Relaxed structures from a DFT study of Zn(C2H5)2 adsorbed on Ir(111)

They can include metastable forms and reference structures, such as a clean host or a free molecule. Learned potentials proposed many of the starting structures, and made any amorphous part.

A slab (C4H10Ir96Zn), relaxed in rev-vdW-DF2 with the first 64 atoms held:
111
Lattice="10.9144 0 0 -5.4572 9.4522 0 0 0 30" pbc="T T F"
Ir 1.364 0.788 6
Ir 4.093 0.788 6
Ir 6.822 0.788 6
Ir 9.55 0.788 6
Ir 0 3.151 6
Ir 2.729 3.151 6
Ir 5.457 3.151 6
Ir 8.186 3.151 6
Ir -1.364 5.514 6
Ir 1.364 5.514 6
Ir 4.093 5.514 6
Ir 6.822 5.514 6
Ir -2.729 7.877 6
Ir 0 7.877 6
Ir 2.729 7.877 6
Ir 5.457 7.877 6
Ir 0 0 8.228
Ir 2.729 0 8.228
Ir 5.457 0 8.228
Ir 8.186 0 8.228
Ir -1.364 2.363 8.228
Ir 1.364 2.363 8.228
Ir 4.093 2.363 8.228
Ir 6.822 2.363 8.228
Ir -2.729 4.726 8.228
Ir 0 4.726 8.228
Ir 2.729 4.726 8.228
Ir 5.457 4.726 8.228
Ir -4.093 7.089 8.228
Ir -1.364 7.089 8.228
Ir 1.364 7.089 8.228
Ir 4.093 7.089 8.228
Ir 0 1.575 10.456
Ir 2.729 1.575 10.456
Ir 5.457 1.575 10.456
Ir 8.186 1.575 10.456
Ir -1.364 3.938 10.456
Ir 1.364 3.938 10.456
Ir 4.093 3.938 10.456
Ir 6.822 3.938 10.456
Ir -2.729 6.301 10.456
Ir 0 6.301 10.456
Ir 2.729 6.301 10.456
Ir 5.457 6.301 10.456
Ir -4.093 8.665 10.456
Ir -1.364 8.665 10.456
Ir 1.364 8.665 10.456
Ir 4.093 8.665 10.456
Ir 1.364 0.788 12.684
Ir 4.093 0.788 12.684
Ir 6.822 0.788 12.684
Ir 9.55 0.788 12.684
Ir 0 3.151 12.684
Ir 2.729 3.151 12.684
Ir 5.457 3.151 12.684
Ir 8.186 3.151 12.684
Ir -1.364 5.514 12.684
Ir 1.364 5.514 12.684
Ir 4.093 5.514 12.684
Ir 6.822 5.514 12.684
Ir -2.729 7.877 12.684
Ir 0 7.877 12.684
Ir 2.729 7.877 12.684
Ir 5.457 7.877 12.684
Ir -1.357 2.359 14.896
Ir 1.372 2.373 14.896
Ir 4.097 2.359 14.898
Ir 6.828 2.354 14.887
Ir -2.722 4.724 14.889
Ir 0.02 4.733 14.897
Ir 2.73 4.748 14.924
Ir 5.458 4.727 14.889
Ir -4.089 7.087 14.897
Ir -1.349 7.094 14.892
Ir 4.071 7.082 14.919
Ir -2.713 9.446 14.9
Ir 0.024 9.432 14.925
Ir 2.72 9.427 14.922
Ir 5.456 9.444 14.899
Ir 1.378 7.092 14.969
Ir 0.019 1.569 17.081
Ir 2.737 1.569 17.076
Ir 5.465 1.591 17.065
Ir 8.214 1.595 17.062
Ir -1.356 3.925 17.077
Ir 1.367 3.912 17.074
Ir 4.124 3.905 17.064
Ir 6.841 3.933 17.073
Ir -2.728 6.29 17.07
Ir -0.072 6.254 17.087
Ir 5.501 6.298 17.064
Ir -4.08 8.664 17.077
Ir -1.379 8.66 17.077
Ir 4.13 8.67 17.072
Ir 2.831 6.25 17.28
Ir 1.385 8.749 17.285
Zn 1.07 6.904 19.083
C 3.188 5.922 19.43
C 1.489 9.183 19.449
H 7.862 0.342 19.51
H 5.583 1.426 19.548
H 3.406 4.841 19.477
H 5.272 6.496 19.6
H 4.162 7.823 19.959
H -0.637 9.34 19.986
C 5.756 0.461 20.063
C 4.301 6.736 20.074
H 2.309 5.938 20.16
H 1.773 8.359 20.175
H 5.944 0.688 21.128
H 4.392 6.504 21.151

A slab (C4H10Ir96Zn), relaxed in rev-vdW-DF2 with the first 64 atoms held:
111
Lattice="10.9144 0 0 -5.4572 9.4522 0 0 0 30" pbc="T T F"
Ir 1.364 0.788 6
Ir 4.093 0.788 6
Ir 6.822 0.788 6
Ir 9.55 0.788 6
Ir 0 3.151 6
Ir 2.729 3.151 6
Ir 5.457 3.151 6
Ir 8.186 3.151 6
Ir -1.364 5.514 6
Ir 1.364 5.514 6
Ir 4.093 5.514 6
Ir 6.822 5.514 6
Ir -2.729 7.877 6
Ir 0 7.877 6
Ir 2.729 7.877 6
Ir 5.457 7.877 6
Ir 0 0 8.228
Ir 2.729 0 8.228
Ir 5.457 0 8.228
Ir 8.186 0 8.228
Ir -1.364 2.363 8.228
Ir 1.364 2.363 8.228
Ir 4.093 2.363 8.228
Ir 6.822 2.363 8.228
Ir -2.729 4.726 8.228
Ir 0 4.726 8.228
Ir 2.729 4.726 8.228
Ir 5.457 4.726 8.228
Ir -4.093 7.089 8.228
Ir -1.364 7.089 8.228
Ir 1.364 7.089 8.228
Ir 4.093 7.089 8.228
Ir 0 1.575 10.456
Ir 2.729 1.575 10.456
Ir 5.457 1.575 10.456
Ir 8.186 1.575 10.456
Ir -1.364 3.938 10.456
Ir 1.364 3.938 10.456
Ir 4.093 3.938 10.456
Ir 6.822 3.938 10.456
Ir -2.729 6.301 10.456
Ir 0 6.301 10.456
Ir 2.729 6.301 10.456
Ir 5.457 6.301 10.456
Ir -4.093 8.665 10.456
Ir -1.364 8.665 10.456
Ir 1.364 8.665 10.456
Ir 4.093 8.665 10.456
Ir 1.364 0.788 12.684
Ir 4.093 0.788 12.684
Ir 6.822 0.788 12.684
Ir 9.55 0.788 12.684
Ir 0 3.151 12.684
Ir 2.729 3.151 12.684
Ir 5.457 3.151 12.684
Ir 8.186 3.151 12.684
Ir -1.364 5.514 12.684
Ir 1.364 5.514 12.684
Ir 4.093 5.514 12.684
Ir 6.822 5.514 12.684
Ir -2.729 7.877 12.684
Ir 0 7.877 12.684
Ir 2.729 7.877 12.684
Ir 5.457 7.877 12.684
Ir 5.471 0.006 14.906
Ir 8.186 0.005 14.905
Ir 1.367 2.361 14.902
Ir 4.104 2.363 14.897
Ir 6.83 2.373 14.928
Ir 9.547 2.362 14.895
Ir -0.001 4.724 14.904
Ir 2.738 4.724 14.905
Ir 5.475 4.715 14.917
Ir 8.178 4.713 14.918
Ir -4.087 7.081 14.894
Ir -1.359 7.086 14.902
Ir 1.37 7.088 14.89
Ir 4.096 7.086 14.904
Ir -5.456 9.45 14.901
Ir -2.719 9.45 14.9
Ir 0.013 1.568 17.082
Ir 2.736 1.567 17.08
Ir 5.446 1.58 17.097
Ir 8.217 1.567 17.107
Ir -1.338 3.928 17.077
Ir 1.375 3.932 17.084
Ir 4.092 3.93 17.077
Ir -2.711 6.314 17.072
Ir 0.012 6.293 17.08
Ir 2.739 6.293 17.08
Ir 5.466 6.312 17.074
Ir 1.379 8.63 17.091
Ir -4.078 8.661 17.08
Ir -1.357 8.658 17.091
Ir 4.116 8.654 17.088
Ir 6.832 3.955 17.242
Zn 6.838 0.674 19.214
C 6.95 4.128 19.372
H 7.538 5.037 19.576
H 7.564 3.273 19.699
H 5 3.289 19.909
H 5.04 5.068 19.854
C 5.626 4.173 20.115
H -0.704 8.66 20.929
H 4.292 0.917 20.964
C 6.45 0.579 21.143
H 5.811 4.202 21.206
C 4.995 0.181 21.383
H 6.686 1.564 21.574
H 1.697 9.298 21.565
H 4.779 0.1 22.463

A slab (C4H10Ir96Zn), relaxed in rev-vdW-DF2 with the first 64 atoms held:
111
Lattice="10.9144 0 0 -5.4572 9.4522 0 0 0 30" pbc="T T F"
Ir 1.364 0.788 6
Ir 4.093 0.788 6
Ir 6.822 0.788 6
Ir 9.55 0.788 6
Ir 0 3.151 6
Ir 2.729 3.151 6
Ir 5.457 3.151 6
Ir 8.186 3.151 6
Ir -1.364 5.514 6
Ir 1.364 5.514 6
Ir 4.093 5.514 6
Ir 6.822 5.514 6
Ir -2.729 7.877 6
Ir 0 7.877 6
Ir 2.729 7.877 6
Ir 5.457 7.877 6
Ir 0 0 8.228
Ir 2.729 0 8.228
Ir 5.457 0 8.228
Ir 8.186 0 8.228
Ir -1.364 2.363 8.228
Ir 1.364 2.363 8.228
Ir 4.093 2.363 8.228
Ir 6.822 2.363 8.228
Ir -2.729 4.726 8.228
Ir 0 4.726 8.228
Ir 2.729 4.726 8.228
Ir 5.457 4.726 8.228
Ir -4.093 7.089 8.228
Ir -1.364 7.089 8.228
Ir 1.364 7.089 8.228
Ir 4.093 7.089 8.228
Ir 0 1.575 10.456
Ir 2.729 1.575 10.456
Ir 5.457 1.575 10.456
Ir 8.186 1.575 10.456
Ir -1.364 3.938 10.456
Ir 1.364 3.938 10.456
Ir 4.093 3.938 10.456
Ir 6.822 3.938 10.456
Ir -2.729 6.301 10.456
Ir 0 6.301 10.456
Ir 2.729 6.301 10.456
Ir 5.457 6.301 10.456
Ir -4.093 8.665 10.456
Ir -1.364 8.665 10.456
Ir 1.364 8.665 10.456
Ir 4.093 8.665 10.456
Ir 1.364 0.788 12.684
Ir 4.093 0.788 12.684
Ir 6.822 0.788 12.684
Ir 9.55 0.788 12.684
Ir 0 3.151 12.684
Ir 2.729 3.151 12.684
Ir 5.457 3.151 12.684
Ir 8.186 3.151 12.684
Ir -1.364 5.514 12.684
Ir 1.364 5.514 12.684
Ir 4.093 5.514 12.684
Ir 6.822 5.514 12.684
Ir -2.729 7.877 12.684
Ir 0 7.877 12.684
Ir 2.729 7.877 12.684
Ir 5.457 7.877 12.684
Ir -1.36 2.363 14.902
Ir 1.367 2.361 14.903
Ir 4.097 2.358 14.902
Ir 6.825 2.361 14.903
Ir -2.722 4.724 14.899
Ir 0.002 4.729 14.903
Ir 2.731 4.724 14.9
Ir 5.463 4.724 14.901
Ir -4.085 7.086 14.911
Ir -1.364 7.089 14.912
Ir 1.363 7.085 14.903
Ir 4.096 7.088 14.902
Ir -5.449 9.447 14.905
Ir -2.723 9.447 14.91
Ir 0.004 9.446 14.898
Ir 2.732 9.45 14.902
Ir 0.01 1.57 17.086
Ir 2.736 1.58 17.084
Ir 5.468 1.569 17.082
Ir 8.197 1.568 17.084
Ir -1.348 3.925 17.082
Ir 1.376 3.932 17.085
Ir 4.104 3.931 17.082
Ir 6.837 3.932 17.081
Ir -2.725 6.284 17.112
Ir 0.023 6.288 17.101
Ir 2.74 6.294 17.085
Ir 5.457 6.294 17.082
Ir -4.097 8.667 17.098
Ir -1.35 8.67 17.112
Ir 1.385 8.656 17.078
Ir 4.103 8.659 17.087
Zn -2.129 7.537 19.251
H 5.224 1.023 19.613
H 7.064 4.525 19.683
H 5.943 5.88 19.948
H 0.756 9.069 20.07
C 5.36 0.241 20.383
C 6.806 5.344 20.378
C -1.353 8.894 20.613
C -2.94 6.252 20.653
H 3.21 0.067 20.761
H -2.025 5.711 20.941
H 5.659 0.757 21.315
H 6.456 4.874 21.318
H -3.176 7.011 21.414
H -1.245 8.191 21.452

A slab (C4H10Ir96Zn), relaxed in rev-vdW-DF2 with the first 64 atoms held:
111
Lattice="10.9144 0 0 -5.4572 9.4522 0 0 0 30" pbc="T T F"
Ir 1.364 0.788 6
Ir 4.093 0.788 6
Ir 6.822 0.788 6
Ir 9.55 0.788 6
Ir 0 3.151 6
Ir 2.729 3.151 6
Ir 5.457 3.151 6
Ir 8.186 3.151 6
Ir -1.364 5.514 6
Ir 1.364 5.514 6
Ir 4.093 5.514 6
Ir 6.822 5.514 6
Ir -2.729 7.877 6
Ir 0 7.877 6
Ir 2.729 7.877 6
Ir 5.457 7.877 6
Ir 0 0 8.228
Ir 2.729 0 8.228
Ir 5.457 0 8.228
Ir 8.186 0 8.228
Ir -1.364 2.363 8.228
Ir 1.364 2.363 8.228
Ir 4.093 2.363 8.228
Ir 6.822 2.363 8.228
Ir -2.729 4.726 8.228
Ir 0 4.726 8.228
Ir 2.729 4.726 8.228
Ir 5.457 4.726 8.228
Ir -4.093 7.089 8.228
Ir -1.364 7.089 8.228
Ir 1.364 7.089 8.228
Ir 4.093 7.089 8.228
Ir 0 1.575 10.456
Ir 2.729 1.575 10.456
Ir 5.457 1.575 10.456
Ir 8.186 1.575 10.456
Ir -1.364 3.938 10.456
Ir 1.364 3.938 10.456
Ir 4.093 3.938 10.456
Ir 6.822 3.938 10.456
Ir -2.729 6.301 10.456
Ir 0 6.301 10.456
Ir 2.729 6.301 10.456
Ir 5.457 6.301 10.456
Ir -4.093 8.665 10.456
Ir -1.364 8.665 10.456
Ir 1.364 8.665 10.456
Ir 4.093 8.665 10.456
Ir 1.364 0.788 12.684
Ir 4.093 0.788 12.684
Ir 6.822 0.788 12.684
Ir 9.55 0.788 12.684
Ir 0 3.151 12.684
Ir 2.729 3.151 12.684
Ir 5.457 3.151 12.684
Ir 8.186 3.151 12.684
Ir -1.364 5.514 12.684
Ir 1.364 5.514 12.684
Ir 4.093 5.514 12.684
Ir 6.822 5.514 12.684
Ir -2.729 7.877 12.684
Ir 0 7.877 12.684
Ir 2.729 7.877 12.684
Ir 5.457 7.877 12.684
Ir 0.01 -0.001 14.917
Ir -1.364 2.362 14.896
Ir 1.365 2.357 14.915
Ir 4.093 2.358 14.901
Ir 6.825 2.361 14.903
Ir -2.725 4.724 14.9
Ir 0.006 4.723 14.901
Ir 2.734 4.724 14.902
Ir 5.462 4.726 14.902
Ir -4.09 7.086 14.897
Ir -1.36 7.088 14.901
Ir 1.37 7.087 14.901
Ir 4.102 7.092 14.904
Ir -2.727 9.449 14.909
Ir 0.005 9.45 14.902
Ir 2.739 9.45 14.903
Ir 0 1.594 17.114
Ir 2.758 1.576 17.094
Ir 5.47 1.569 17.085
Ir 8.189 1.57 17.081
Ir -1.352 3.936 17.08
Ir 1.381 3.942 17.087
Ir 4.108 3.931 17.085
Ir 6.835 3.933 17.084
Ir -2.713 6.29 17.081
Ir 0.014 6.295 17.084
Ir 2.743 6.295 17.085
Ir 5.469 6.29 17.084
Ir -4.06 8.634 17.113
Ir -1.338 8.655 17.084
Ir 1.38 8.658 17.084
Ir 4.09 8.652 17.098
Zn 0.748 0.416 19.217
H 1.322 3.51 19.839
H 5.504 6.823 19.901
H -3.104 7.879 19.939
H -0.923 2.334 19.96
C -0.024 1.897 20.409
C -3.965 8.37 20.405
C 1.044 2.918 20.73
C 5.837 7.414 20.773
H 1.966 2.465 21.127
H 4.953 7.923 21.187
H -3.624 9 21.243
H -0.308 1.266 21.267
H 0.678 3.636 21.487
H 6.185 6.691 21.534
